Relaxed structures from a DFT study of these cases:
- MoO2Cl2 adsorbed on a full inhibitor layer of butanethiol (bound by BuSH → C4H9S* + H*; 5.1 per nm²) on bare C54-TiSi2(001)
- the reaction [C4H9S]* + MoO2Cl2 → Cl* + [C4H9S]MoO2Cl at a full inhibitor layer of butanethiol (bound by BuSH → C4H9S* + H*; 5.1 per nm²) on bare C54-TiSi2(001)
- MoO2Cl2 adsorbed on a full inhibitor layer of butanethiol (bound by BuSH → C4H9S* + H*; 5.1 per nm²), less one molecule per cell, on bare C54-TiSi2(001)
- the reaction MoO2Cl2 → MoO2Cl* + Cl* at a full inhibitor layer of butanethiol (bound by BuSH → C4H9S* + H*; 5.1 per nm²), less one molecule per cell, on bare C54-TiSi2(001)

They can include metastable forms and reference structures, such as a clean host or a free molecule. Learned potentials proposed many of the starting structures, and made any amorphous part.

A slab (C32Cl2H80MoO2S8Si64Ti32), relaxed in r2SCAN+rVV10 with the first 48 atoms held:
221
Lattice="12.5473 0 0 -1.763 12.492 0 0 0 30" pbc="T T F"
Si 4.962 0.254 6
Ti 2.242 0.781 6
Si 12.07 1.307 6
Si 9.447 1.816 6
Ti 6.727 2.342 6
Si 4.008 2.869 6
Si 1.384 3.377 6
Ti 11.212 3.904 6
Si 8.493 4.43 6
Si 5.869 4.939 6
Ti 3.15 5.465 6
Si 0.43 5.992 6
Si 10.354 6.5 6
Ti 7.634 7.027 6
Si 4.915 7.553 6
Si 2.292 8.062 6
Ti -0.428 8.588 6
Si 9.4 9.115 6
Si 6.776 9.623 6
Ti 4.057 10.15 6
Si 1.338 10.676 6
Si -1.286 11.184 6
Ti 8.542 11.711 6
Si 5.822 12.238 6
Ti 0 0 8.127
Si 9.828 0.527 8.127
Si 7.204 1.035 8.127
Ti 4.485 1.562 8.127
Si 1.765 2.088 8.127
Si 11.689 2.596 8.127
Ti 8.97 3.123 8.127
Si 6.25 3.65 8.127
Si 3.627 4.158 8.127
Ti 0.907 4.684 8.127
Si 10.735 5.211 8.127
Si 8.112 5.719 8.127
Ti 5.392 6.246 8.127
Si 2.673 6.773 8.127
Si 0.049 7.281 8.127
Ti 9.877 7.808 8.127
Si 7.158 8.334 8.127
Si 4.534 8.842 8.127
Ti 1.815 9.369 8.127
Si -0.905 9.896 8.127
Si 9.019 10.404 8.127
Ti 6.299 10.931 8.127
Si 3.58 11.457 8.127
Si 0.956 11.965 8.127
Si -0.003 3.64 10.242
Si 6.323 7.26 10.219
Ti 3.593 7.787 10.232
Si 0.887 8.313 10.24
Si 5.278 9.854 10.23
Si 3.592 0.503 10.254
Si 0.95 1.036 10.256
Ti 10.783 1.554 10.306
Si 8.05 2.107 10.269
Si 5.459 2.562 10.289
Ti 2.694 3.152 10.301
Si 9.899 4.201 10.263
Ti 7.196 4.673 10.269
Si 4.477 5.181 10.287
Si 1.837 5.718 10.265
Ti -0.857 6.237 10.289
Si 8.912 6.815 10.311
Si 10.758 8.856 10.265
Si 2.778 10.422 10.318
Ti 0.022 10.94 10.338
Si 9.859 11.388 10.291
Si 7.304 12.012 10.254
Ti 8.043 9.388 10.351
Ti 4.562 12.464 10.406
Si 6.587 10.813 12.126
Si 11.505 0.163 12.319
Si 3.145 1.692 12.251
Si 10.234 3.002 12.315
Si -0.404 4.777 12.308
Si 6.583 5.957 12.286
Si 3.872 6.463 12.343
Si 2.764 8.987 12.269
Si 0.368 9.411 12.333
Ti 0.45 2.333 12.442
Ti 1.231 6.946 12.445
Si 11.066 7.575 12.364
Ti 5.69 8.451 12.398
Ti 8.544 0.928 12.482
Si 7.703 3.39 12.462
Ti 4.938 3.774 12.458
Si 2.225 4.514 12.515
Ti 9.398 5.55 12.488
Ti 10.338 10.047 12.496
Ti 2.301 11.693 12.48
Si -0.333 12.367 12.524
Si 8.336 8.114 12.598
Si 5.818 1.173 12.698
H 5.908 5.074 13.48
H 4.676 7.227 13.532
H 7.101 0.951 13.64
H 5.53 2.434 13.642
H 10.581 6.569 13.575
H 8.755 6.954 13.613
H 5.005 0.228 13.742
H 7.149 8.482 13.686
Si 8.248 11.459 13.661
S 4.063 9.974 13.78
S 3.3 3.718 14.377
S 0.694 11.522 14.418
S 8.519 4.336 14.456
S -0.06 1.991 14.702
S 0.561 6.475 14.669
S 9.389 0.624 14.933
S 9.349 9.975 14.908
H 7.119 6.253 15.045
H 3.06 8.182 15.057
H 11.563 4.174 15.234
H 3.24 1.162 15.26
C 3.365 9.201 15.307
H 5.546 11.938 15.296
H 4.454 5.6 15.404
H -1.071 8.068 15.417
H 0.547 8.767 15.444
H 2.474 9.784 15.543
H 10.466 12.036 15.516
C 7.569 5.425 15.598
C 2.773 0.29 15.721
C 3.602 4.976 15.688
H 2.705 5.599 15.747
C -0.027 7.872 15.692
C 11.754 3.258 15.795
H 6.778 1.77 15.945
H 6.768 4.817 16.03
C 10.303 11.085 16.031
C 6.229 12.478 15.954
H 1.795 0.592 16.098
H 10.793 2.835 16.096
H -1.275 10.589 16.124
H 9.346 6.473 16.192
H 5.224 8.601 16.212
H 2.856 11.927 16.441
C 4.355 9.225 16.455
H 4.732 10.24 16.619
C 7.304 1.136 16.671
C 8.516 5.936 16.671
H 6.658 11.782 16.679
H 0.797 4.316 16.781
C 1.859 12.18 16.825
H 8.849 2.619 16.873
H 4.771 3.636 16.903
C 0.071 3.531 17.021
C 3.842 4.214 16.983
H 3.039 3.481 17.114
H 7.409 7.72 17.125
H 8.957 5.086 17.203
C 0.091 7.522 17.167
H 1.403 11.239 17.155
H 6.542 0.687 17.318
H 0.65 2.639 17.285
H 8.718 11.84 17.277
H -0.582 6.689 17.396
H 1.105 7.158 17.372
C 9.669 11.311 17.388
C 8.243 1.984 17.526
H 3.253 7.738 17.539
H 0.068 0.577 17.692
H 4.332 1.5 17.746
C 7.815 6.855 17.663
C 3.681 8.726 17.729
H 0.457 9.529 17.833
H -1.227 9.059 17.894
H 9.446 10.361 17.887
C 3.755 0.614 18.03
H 6.809 3.534 18.023
H 11.147 4.798 17.957
H 2.839 9.387 17.966
H 8.935 1.323 18.059
H 4.701 5.846 18.099
H 6.959 6.324 18.098
C -0.212 8.698 18.086
C 11.775 3.941 18.226
C 3.891 5.118 18.208
C 10.613 12.153 18.245
H 2.761 0.976 18.317
H 2.962 5.697 18.253
H 9.613 7.836 18.351
H -0.987 11.615 18.375
C 7.494 2.847 18.529
H 11.083 3.124 18.466
H 5.456 7.976 18.728
C 8.745 7.324 18.773
C 4.632 8.667 18.914
H 3.636 12.019 18.948
H 8.178 3.446 19.135
H 5.064 9.652 19.097
H 6.903 2.226 19.208
H 0.751 5.109 19.234
C 2.649 12.41 19.213
O 6.245 11.819 19.256
C 0.074 4.276 19.444
H 9.114 6.477 19.357
H 10.866 0.594 19.479
H 4.991 3.767 19.506
C 4.058 4.334 19.503
H 8.25 8.016 19.457
C 11.789 0.02 19.6
H 3.238 3.623 19.631
C -0.057 8.342 19.557
H 2.044 11.566 19.557
H 0.686 3.419 19.737
H -0.73 7.526 19.833
H 0.964 8.016 19.772
H 4.121 8.348 19.824
H 4.543 0.596 20.058
H -0.07 0.629 20.189
H -0.282 9.192 20.203
H 9.789 11.617 20.179
H -0.541 4.553 20.301
H 4.066 4.995 20.37
Mo 6.542 11.576 20.911
O 7.669 10.337 21.134
Cl 9.018 1.027 21.85
Cl 4.603 11.054 21.97

A slab (C32Cl2H80MoO2S8Si64Ti32), relaxed in r2SCAN+rVV10 with the first 48 atoms held:
221
Lattice="12.5473 0 0 -1.763 12.492 0 0 0 30" pbc="T T F"
Si 4.962 0.254 6
Ti 2.242 0.781 6
Si 12.07 1.307 6
Si 9.447 1.816 6
Ti 6.727 2.342 6
Si 4.008 2.869 6
Si 1.384 3.377 6
Ti 11.212 3.904 6
Si 8.493 4.43 6
Si 5.869 4.939 6
Ti 3.15 5.465 6
Si 0.43 5.992 6
Si 10.354 6.5 6
Ti 7.634 7.027 6
Si 4.915 7.553 6
Si 2.292 8.062 6
Ti -0.428 8.588 6
Si 9.4 9.115 6
Si 6.776 9.623 6
Ti 4.057 10.15 6
Si 1.338 10.676 6
Si -1.286 11.184 6
Ti 8.542 11.711 6
Si 5.822 12.238 6
Ti 0 0 8.127
Si 9.828 0.527 8.127
Si 7.204 1.035 8.127
Ti 4.485 1.562 8.127
Si 1.765 2.088 8.127
Si 11.689 2.596 8.127
Ti 8.97 3.123 8.127
Si 6.25 3.65 8.127
Si 3.627 4.158 8.127
Ti 0.907 4.684 8.127
Si 10.735 5.211 8.127
Si 8.112 5.719 8.127
Ti 5.392 6.246 8.127
Si 2.673 6.773 8.127
Si 0.049 7.281 8.127
Ti 9.877 7.808 8.127
Si 7.158 8.334 8.127
Si 4.534 8.842 8.127
Ti 1.815 9.369 8.127
Si -0.905 9.896 8.127
Si 9.019 10.404 8.127
Ti 6.299 10.931 8.127
Si 3.58 11.457 8.127
Si 0.956 11.965 8.127
Si -0.001 3.642 10.244
Si 6.32 7.261 10.219
Ti 3.592 7.787 10.228
Si 0.889 8.314 10.235
Si 5.276 9.854 10.232
Si 3.585 0.504 10.257
Si 0.944 1.04 10.255
Ti 10.779 1.558 10.304
Si 8.048 2.106 10.273
Si 5.462 2.561 10.289
Ti 2.698 3.151 10.301
Si 9.902 4.202 10.264
Ti 7.201 4.674 10.273
Si 4.487 5.177 10.288
Si 1.839 5.709 10.265
Ti -0.854 6.236 10.29
Si 8.913 6.819 10.312
Si 10.757 8.861 10.263
Ti 8.039 9.389 10.35
Si 2.776 10.432 10.316
Ti 0.018 10.94 10.34
Si 9.854 11.39 10.292
Si 7.301 12.01 10.258
Ti 4.562 12.462 10.406
Si 6.579 10.813 12.136
Si 11.492 0.169 12.315
Si 3.143 1.692 12.258
Si 10.232 3.004 12.32
Si -0.414 4.776 12.32
Si 6.592 5.961 12.283
Si 3.861 6.456 12.33
Si 2.772 8.995 12.257
Si 0.376 9.407 12.33
Ti 0.448 2.33 12.444
Ti 1.23 6.948 12.429
Si 11.068 7.582 12.356
Ti 5.687 8.452 12.401
Ti 8.548 0.928 12.483
Si 7.71 3.393 12.474
Ti 4.932 3.763 12.457
Si 2.224 4.496 12.522
Ti 9.397 5.56 12.491
Ti 10.345 10.054 12.497
Ti 2.283 11.686 12.486
Si -0.347 12.375 12.507
Si 8.338 8.131 12.601
Si 5.803 1.161 12.698
H 5.901 5.073 13.457
H 4.679 7.216 13.511
H 7.097 0.958 13.627
H 5.536 2.431 13.638
H 10.581 6.573 13.566
H 8.761 6.973 13.613
H 7.149 8.489 13.687
Si 8.253 11.452 13.664
H 4.994 0.222 13.753
S 4.048 9.942 13.824
S 3.33 3.749 14.418
S 0.634 11.487 14.404
S 8.501 4.382 14.474
S 0.531 6.422 14.631
S -0.045 1.907 14.695
S 9.366 0.604 14.943
H 2.936 8.106 14.919
S 9.364 9.974 14.904
H 7.076 6.302 14.975
H 4.6 5.657 15.181
H 5.52 11.888 15.213
H 3.163 1.098 15.324
H 11.411 8.018 15.303
C 3.22 9.106 15.253
H 2.308 9.681 15.417
H 11.064 3.66 15.503
H 2.858 5.836 15.496
C 3.708 5.152 15.552
C 7.474 5.464 15.552
H 0.486 8.626 15.629
C -0.152 7.741 15.697
H 10.451 12.012 15.67
C 2.708 0.203 15.755
H 0.215 4.02 15.813
H 6.797 1.759 15.864
C 12.008 3.232 15.854
H 6.636 4.852 15.898
C 6.177 12.424 15.899
C 10.285 11.027 16.115
H 1.73 0.48 16.152
H -1.295 10.526 16.202
H 4.978 8.482 16.341
H 9.148 6.548 16.358
H 2.797 11.812 16.41
C 4.047 9.033 16.521
C 7.216 1.067 16.607
H 6.59 11.717 16.62
C 8.295 5.965 16.727
C 1.813 12.06 16.826
H 4.329 10.033 16.867
H 4.689 3.877 16.994
C 3.901 4.641 16.971
H 6.365 0.622 17.134
H 8.872 2.362 17.07
H 2.342 3.168 17.077
C -0.259 7.234 17.125
H 11.147 1.829 17.232
H 11.577 6.402 17.16
H 2.936 7.332 17.194
H 7.127 7.724 17.15
H 1.36 11.114 17.151
C 11.866 2.657 17.254
H 8.706 5.111 17.275
H 1.813 4.798 17.43
H 0.708 6.823 17.437
H 8.713 11.777 17.373
C 9.585 11.121 17.456
C 8.078 1.831 17.607
H 0.277 2.225 17.566
C 2.63 4.086 17.601
H 4.271 5.479 17.577
C 3.205 8.32 17.582
H 4.249 1.4 17.726
C 7.449 6.815 17.672
H 2.258 8.861 17.699
H 6.796 3.57 17.792
H 10.873 8.683 17.832
H 9.203 10.14 17.759
H 10.526 4.199 17.926
H 6.538 6.26 17.924
C 3.741 0.48 18.037
H -0.003 9.176 18.001
C -0.679 8.318 18.105
H 0.106 0.153 18.233
H 8.573 1.113 18.273
C 11.427 3.689 18.286
H 2.751 0.787 18.394
C 7.269 2.821 18.432
H -0.351 4.463 18.376
C 10.524 11.659 18.535
H -1.142 11.011 18.6
H 9.083 7.771 18.728
H 3.732 11.964 18.832
C 8.189 7.183 18.95
H 4.86 7.72 18.855
C 3.873 8.179 18.941
H 6.479 2.313 18.992
Cl 6.463 10.575 18.997
C 2.782 3.823 19.091
H 7.897 3.347 19.154
C 2.744 12.296 19.166
H 3.614 3.143 19.291
H 3.999 9.149 19.422
H 1.879 3.378 19.514
H 8.508 6.286 19.487
C -0.671 7.835 19.548
H 2.214 11.412 19.529
H 10.338 2.342 19.59
C 11.153 3.067 19.648
H 2.98 4.751 19.633
H 3.269 7.559 19.607
H 7.565 7.774 19.622
H 11.226 6.965 19.672
H 0.337 7.541 19.852
C 9.853 11.749 19.899
H 8.992 12.42 19.865
H 4.652 0.472 20.018
H 12.033 2.539 20.025
H -1.017 8.609 20.237
H 9.499 10.769 20.228
H 10.876 3.82 20.389
H 10.538 12.129 20.658
Mo 6.12 11.104 21.192
Cl 8.107 0.872 21.35
O 4.557 10.632 21.623
O 7.263 10.313 22.148

A slab (C32Cl2H80MoO2S8Si64Ti32), relaxed in r2SCAN+rVV10 with the first 48 atoms held:
221
Lattice="12.5473 0 0 -1.763 12.492 0 0 0 30" pbc="T T F"
Si 4.962 0.254 6
Ti 2.242 0.781 6
Si 12.07 1.307 6
Si 9.447 1.816 6
Ti 6.727 2.342 6
Si 4.008 2.869 6
Si 1.384 3.377 6
Ti 11.212 3.904 6
Si 8.493 4.43 6
Si 5.869 4.939 6
Ti 3.15 5.465 6
Si 0.43 5.992 6
Si 10.354 6.5 6
Ti 7.634 7.027 6
Si 4.915 7.553 6
Si 2.292 8.062 6
Ti -0.428 8.588 6
Si 9.4 9.115 6
Si 6.776 9.623 6
Ti 4.057 10.15 6
Si 1.338 10.676 6
Si -1.286 11.184 6
Ti 8.542 11.711 6
Si 5.822 12.238 6
Ti 0 0 8.127
Si 9.828 0.527 8.127
Si 7.204 1.035 8.127
Ti 4.485 1.562 8.127
Si 1.765 2.088 8.127
Si 11.689 2.596 8.127
Ti 8.97 3.123 8.127
Si 6.25 3.65 8.127
Si 3.627 4.158 8.127
Ti 0.907 4.684 8.127
Si 10.735 5.211 8.127
Si 8.112 5.719 8.127
Ti 5.392 6.246 8.127
Si 2.673 6.773 8.127
Si 0.049 7.281 8.127
Ti 9.877 7.808 8.127
Si 7.158 8.334 8.127
Si 4.534 8.842 8.127
Ti 1.815 9.369 8.127
Si -0.905 9.896 8.127
Si 9.019 10.404 8.127
Ti 6.299 10.931 8.127
Si 3.58 11.457 8.127
Si 0.956 11.965 8.127
Si 8.025 2.117 10.24
Si 0.008 3.623 10.24
Si 9.914 4.179 10.238
Si 5.235 9.845 10.217
Si 7.337 12.006 10.221
Si 3.581 0.512 10.257
Si 0.96 1.011 10.273
Ti 10.791 1.539 10.298
Si 5.451 2.566 10.296
Ti 2.691 3.153 10.299
Ti 7.209 4.667 10.278
Si 4.467 5.154 10.265
Si 1.828 5.71 10.272
Ti -0.863 6.235 10.275
Si 8.895 6.838 10.3
Si 6.313 7.268 10.276
Ti 3.602 7.792 10.264
Si 0.88 8.319 10.259
Si 10.795 8.845 10.306
Si 2.758 10.429 10.301
Si 9.865 11.364 10.33
Ti 8.01 9.387 10.398
Ti 0.025 10.935 10.352
Ti 4.567 12.465 10.36
Si 6.211 11.007 12.028
H 7.388 8.946 12.131
Si 3.143 1.704 12.256
Si 10.265 2.984 12.276
Si -0.387 4.772 12.302
Si 6.476 5.86 12.329
Si 3.854 6.403 12.32
Si 2.764 9.012 12.283
Si 11.419 0.133 12.356
Ti 8.535 0.932 12.413
Ti 0.445 2.302 12.449
Ti 9.418 5.501 12.432
Si 11.204 7.458 12.406
Si 0.421 9.448 12.372
Si 7.736 3.393 12.461
Ti 4.92 3.771 12.479
Si 2.22 4.493 12.543
Ti 1.252 6.948 12.472
Si 8.869 8.21 12.542
Ti 5.597 8.43 12.523
Ti 2.347 11.7 12.473
Si 5.839 1.221 12.633
Si -0.319 12.343 12.577
Ti 10.488 10.139 12.673
H 7.832 6.461 13.004
H 4.428 7.226 13.525
H 7.112 0.987 13.564
H 5.539 2.448 13.638
H 5.97 4.96 13.581
H 10.621 6.44 13.554
H 5.094 0.236 13.659
Si 7.95 11.567 13.702
S 4.043 10.017 13.787
S 3.304 3.758 14.431
S 8.656 4.144 14.408
S 0.969 11.659 14.493
O 7.52 10.327 14.602
S -0.121 1.834 14.67
S 0.71 6.466 14.711
Cl 6.383 7.776 14.814
S 9.271 0.824 14.917
Mo 8.747 8.756 15.053
S 10.487 10.29 15.051
H 11.706 4.095 15.229
H 5.346 12.328 15.235
H 3.98 1.093 15.287
H 4.599 5.645 15.26
O 9.546 7.298 15.387
H 3.58 8.252 15.357
C 3.488 9.338 15.422
H 0.48 8.768 15.463
H 2.437 9.616 15.524
C 3.736 5.09 15.631
H 7.403 5.846 15.609
C 3.134 0.529 15.677
H 2.267 1.194 15.696
H 2.874 5.758 15.693
C 11.82 3.157 15.776
C 7.738 4.841 15.837
C 7.909 0.104 15.925
H -0.877 7.736 15.937
C 0.211 7.791 15.872
H 6.863 4.201 15.985
H 10.829 2.828 16.1
H -0.906 12.049 16.088
H 5.404 9.714 16.327
H 6.55 11.679 16.356
C 4.352 9.939 16.513
H 4.25 11.025 16.478
C -1.544 11.277 16.507
H 7.197 2.037 16.598
H 1.094 3.871 16.646
H 9.595 5.347 16.757
H 11.33 0.323 16.921
H 4.884 3.759 16.877
C 7.43 1.048 17.013
C 0.204 3.318 16.965
C 4.025 4.434 16.971
C 8.671 4.835 17.038
H 2.582 11.847 17.019
H -0.932 10.573 17.074
C 1.67 12.449 17.056
C 0.836 7.544 17.236
H 1.925 7.642 17.176
H 0.544 2.331 17.302
H 3.176 3.805 17.255
H 8.941 3.806 17.301
H 6.482 0.646 17.396
Cl 8.002 9.073 17.388
H 0.87 11.769 17.362
C 9.948 11.907 17.399
H 0.643 6.508 17.534
H 9.108 11.231 17.556
H 9.342 1.624 17.808
H 11.725 5.013 17.806
H 5.154 6.067 17.816
H 4.433 1.69 17.86
H 7.707 6.538 17.91
C 3.967 9.456 17.906
H 4.098 8.37 17.96
C 3.589 1.042 18.117
H 2.702 1.686 18.108
C -0.467 4.03 18.131
C 4.289 5.448 18.077
H 3.431 6.126 18.149
H 0.601 9.51 18.082
H 2.904 9.657 18.085
C 8.416 1.161 18.166
C 8.053 5.553 18.233
H -0.803 8.474 18.279
C 0.293 8.482 18.311
H 11.182 3.473 18.421
H 8.692 0.148 18.479
H 0.705 0.369 18.577
H 7.17 5.004 18.577
C 10.604 12.233 18.743
H 5.867 9.871 18.854
H 4.726 11.215 18.92
C 4.814 10.126 18.981
H 7.596 2.956 19.065
H 1.345 4.764 19.069
H 9.894 6.329 19.057
H -1.577 11.296 19.182
H 11.084 1.386 19.338
C 0.464 4.169 19.326
C 7.864 1.937 19.35
H 5.323 4.036 19.364
C 4.509 4.763 19.421
C 9.039 5.728 19.38
C 3.786 0.456 19.508
H 2.905 12.305 19.543
C 11.435 0.43 19.729
H 6.965 1.456 19.746
H 0.814 3.187 19.659
H 3.611 4.223 19.732
H 9.419 4.766 19.735
C 0.772 8.105 19.706
H 1.865 8.09 19.757
H 1.163 12.34 19.8
H 8.795 12.303 19.93
H 0.413 7.11 19.979
H 4.501 9.825 19.982
H 8.593 2 20.161
H -0.03 4.651 20.172
H 4.758 5.482 20.203
H 8.575 6.241 20.224
H 3.915 1.241 20.256
H 0.41 8.807 20.459
H 11.936 0.622 20.68

A slab (C32Cl2H80MoO2S8Si64Ti32), relaxed in r2SCAN+rVV10 with the first 48 atoms held:
221
Lattice="12.5473 0 0 -1.763 12.492 0 0 0 30" pbc="T T F"
Si 4.962 0.254 6
Ti 2.242 0.781 6
Si 12.07 1.307 6
Si 9.447 1.816 6
Ti 6.727 2.342 6
Si 4.008 2.869 6
Si 1.384 3.377 6
Ti 11.212 3.904 6
Si 8.493 4.43 6
Si 5.869 4.939 6
Ti 3.15 5.465 6
Si 0.43 5.992 6
Si 10.354 6.5 6
Ti 7.634 7.027 6
Si 4.915 7.553 6
Si 2.292 8.062 6
Ti -0.428 8.588 6
Si 9.4 9.115 6
Si 6.776 9.623 6
Ti 4.057 10.15 6
Si 1.338 10.676 6
Si -1.286 11.184 6
Ti 8.542 11.711 6
Si 5.822 12.238 6
Ti 0 0 8.127
Si 9.828 0.527 8.127
Si 7.204 1.035 8.127
Ti 4.485 1.562 8.127
Si 1.765 2.088 8.127
Si 11.689 2.596 8.127
Ti 8.97 3.123 8.127
Si 6.25 3.65 8.127
Si 3.627 4.158 8.127
Ti 0.907 4.684 8.127
Si 10.735 5.211 8.127
Si 8.112 5.719 8.127
Ti 5.392 6.246 8.127
Si 2.673 6.773 8.127
Si 0.049 7.281 8.127
Ti 9.877 7.808 8.127
Si 7.158 8.334 8.127
Si 4.534 8.842 8.127
Ti 1.815 9.369 8.127
Si -0.905 9.896 8.127
Si 9.019 10.404 8.127
Ti 6.299 10.931 8.127
Si 3.58 11.457 8.127
Si 0.956 11.965 8.127
Si -0.003 3.637 10.239
Ti 3.579 7.796 10.242
Si 5.277 9.761 10.232
Si 7.342 12.03 10.215
Si 3.588 0.5 10.253
Si 0.953 1.019 10.26
Ti 10.794 1.542 10.285
Si 8.043 2.085 10.255
Si 5.462 2.545 10.302
Ti 2.694 3.15 10.302
Si 9.909 4.169 10.252
Ti 7.202 4.683 10.3
Si 4.475 5.193 10.311
Si 1.823 5.716 10.268
Ti -0.876 6.237 10.302
Si 8.878 6.824 10.327
Si 0.87 8.305 10.252
Si 10.774 8.857 10.27
Ti 8.022 9.443 10.315
Si 2.801 10.4 10.319
Ti 0.018 10.932 10.344
Si 9.865 11.403 10.278
Si 6.32 7.335 10.394
Ti 4.565 12.454 10.356
Si 6.117 11.022 11.969
Si 11.395 0.15 12.324
Si 3.136 1.679 12.25
Si 10.263 2.951 12.283
Si -0.418 4.756 12.327
Si 2.708 8.964 12.303
Ti 0.452 2.316 12.439
Si 7.634 3.29 12.402
Si 6.504 5.847 12.428
Si 3.803 6.456 12.354
Si 11.072 7.489 12.421
Si 8.77 8.287 12.37
Si 0.364 9.406 12.363
Ti 8.58 0.867 12.498
Ti 4.907 3.743 12.482
Si 2.193 4.481 12.522
Ti 9.362 5.414 12.463
Ti 1.197 6.922 12.472
Ti 10.408 10.186 12.511
Ti 2.285 11.689 12.466
Si -0.379 12.348 12.519
Si 5.884 1.2 12.675
Ti 5.923 8.516 13
H 7.781 5.975 13.317
H 4.521 7.255 13.493
H 7.677 7.838 13.454
Si 8 11.049 13.492
H 5.058 0.214 13.649
H 5.882 4.907 13.602
H 10.54 6.467 13.564
H 7.117 0.913 13.664
H 5.49 2.41 13.673
S 3.9 9.966 13.851
O 7.065 9.846 14.225
S 3.249 3.716 14.405
S 8.551 3.822 14.396
S 0.748 11.597 14.449
S -0.123 1.721 14.64
S 0.503 6.284 14.651
S 9.411 0.274 14.861
S 9.905 9.964 14.96
H 5.458 11.841 15.148
O 8.938 6.945 15.235
H 2.546 1.343 15.345
H 11.469 3.872 15.268
H 4.519 5.554 15.301
Mo 8.117 8.417 15.293
H 2.06 9.534 15.33
H 3.311 8.271 15.447
C 3.131 9.346 15.417
H 4.114 0.54 15.512
H 7.101 5.433 15.519
Cl 5.822 7.644 15.486
H 0.074 8.54 15.467
C 3.036 0.415 15.642
C 3.615 5.044 15.624
H 2.776 5.743 15.608
C 11.695 2.941 15.791
C 7.539 4.476 15.788
C -0.123 7.533 15.844
H 6.733 3.754 15.948
H 11.34 7.395 15.894
C 6.23 12.151 15.851
H 10.752 2.491 16.117
H 7.307 1.648 16.338
H -0.854 10.738 16.306
H 6.591 11.265 16.378
H 4.848 10.005 16.505
C 10.656 10.502 16.542
H 3.502 11.14 16.523
H 0.887 3.842 16.65
C 3.762 10.077 16.585
H 9.332 5.174 16.724
C 7.475 0.688 16.839
H 12.007 0.097 16.897
C 0.073 3.184 16.973
H 4.629 3.707 16.977
C 3.791 4.416 16.996
C 8.442 4.603 17.004
C 2.693 0.032 17.072
H 1.602 7.476 17.123
H 10.629 9.584 17.127
H 1.614 0.124 17.216
H 6.491 0.341 17.176
H 2.9 3.829 17.236
C 0.526 7.286 17.2
H 8.895 11.524 17.246
H 0.537 2.239 17.284
H 8.79 3.612 17.316
H 1.184 11.472 17.255
C 9.978 11.615 17.321
H 0.424 6.225 17.451
Cl 7.939 9.003 17.585
H 9.312 1.329 17.769
H 7.377 6.279 17.814
H 4.499 0.82 17.935
H 3.168 1.95 17.916
H 11.431 4.742 17.875
H 4.889 6.057 17.867
C 3.352 9.524 17.942
H 3.599 8.458 17.979
C 3.417 0.902 18.093
C 8.365 0.86 18.062
C 4.014 5.443 18.101
H 3.155 6.124 18.13
H 0.074 9.191 18.096
H 2.267 9.602 18.068
C 11.894 3.793 18.167
C 7.745 5.309 18.16
C -0.061 8.129 18.327
H 11.403 7.966 18.377
H 6.861 12.357 18.442
H 11.066 3.136 18.457
H 6.863 4.734 18.462
H 7.369 2.643 18.801
C 10.392 11.51 18.789
H -1.065 11.428 18.858
H 5.15 10.137 18.977
H 1.085 4.696 19.095
H 9.52 6.14 19.072
C 4.067 10.254 19.072
H 3.84 11.323 19.052
H 12.047 1.137 19.229
C 7.689 1.664 19.164
H 9.992 10.573 19.19
C 0.279 4.004 19.351
C 8.666 5.516 19.353
C 3.073 0.533 19.53
H 6.801 1.142 19.531
H 5.025 4.081 19.458
C 4.182 4.777 19.462
C 11.68 0.191 19.633
H 10.59 0.245 19.654
H 2.015 0.71 19.736
H 0.744 3.062 19.655
H 3.29 4.206 19.732
H 9.056 4.564 19.725
C 0.564 7.817 19.681
H 1.65 7.932 19.651
H 1.513 11.969 19.727
H 8.355 1.825 20.014
H 0.35 6.79 19.982
H 3.77 9.869 20.05
H 3.654 1.124 20.241
H -0.25 4.409 20.216
H 4.361 5.512 20.248
H 8.149 6.015 20.174
H 0.177 8.48 20.457
H 12.03 0.11 20.664
